Relaxed point defects in Ba2RuO4 (I4/mmm)

Each is one defect in a periodic cell, named by the atoms that it adds and removes. Nearby atoms may have rearranged, and its site needn't be the most stable one. Unless it was free, the lattice is the bulk crystal's, which may come from another functional.

One O vacancy (Ba18O35Ru9, net moment 19.9 μB), relaxed in r2SCAN:
62
Lattice="6.003 6.003 6.6926 6.003 -6.003 6.6926 24.0118 0 13.3852" pbc="T T T"
O 6.003 -2.161 4.726
O 6.003 2.001 4.652
Ba 7.996 -0.024 4.786
Ru 6.003 -5.807 6.693
Ru 6.003 -2.197 6.693
O 8.02 -2.102 6.693
O 9.986 0.007 6.693
O 6.003 0.064 6.693
Ru 6.003 2.001 6.693
O 8.004 2.001 6.693
Ru 10 2.001 6.693
O 6.003 3.938 6.693
Ba 7.996 -0.024 8.6
Ba 12.006 0.014 8.63
Ba 7.996 4.026 8.6
Ba 8.112 -4.002 8.677
O 9.989 2.001 8.741
O 10.015 -1.985 8.764
O 15.992 -4.002 11.336
O 16.018 -0.016 11.314
O 20 -0.016 11.314
O 16.018 4.018 11.314
Ba 18.009 -2.015 11.448
O 12.006 0.16 11.418
Ba 14.115 2.001 11.4
Ba 18.009 2.001 11.428
Ba 13.999 -1.977 11.478
O 18.009 -4.002 13.385
O 15.989 -2.008 13.385
O 20.029 -2.008 13.385
O 18.009 -0.066 13.385
Ru 16.027 0.009 13.385
Ru 19.991 0.009 13.385
O 14.023 0.101 13.385
O 21.995 0.101 13.385
O 16.118 2.001 13.385
O 19.9 2.001 13.385
Ru 16.027 3.993 13.385
Ru 19.991 3.993 13.385
O 18.009 4.068 13.385
Ba 18.009 -2.015 15.322
Ba 22.019 -1.977 15.292
Ba 18.009 2.001 15.342
O 20.026 -4.002 15.434
O 24.012 0.16 15.352
Ba 21.903 2.001 15.37
O 16.018 -0.016 15.456
O 20 -0.016 15.456
O 20 4.018 15.456
O 26.003 -1.985 18.007
O 26.029 2.001 18.029
Ba 27.906 -4.002 18.093
Ba 24.012 0.014 18.141
Ba 28.021 -0.024 18.171
Ba 28.021 4.026 18.171
O 27.998 -2.102 20.078
O 26.031 0.007 20.078
Ru 26.018 2.001 20.078
O 28.014 2.001 20.078
O 30.015 -2.161 22.044
Ba 28.021 -0.024 21.985
O 30.015 2.001 22.119
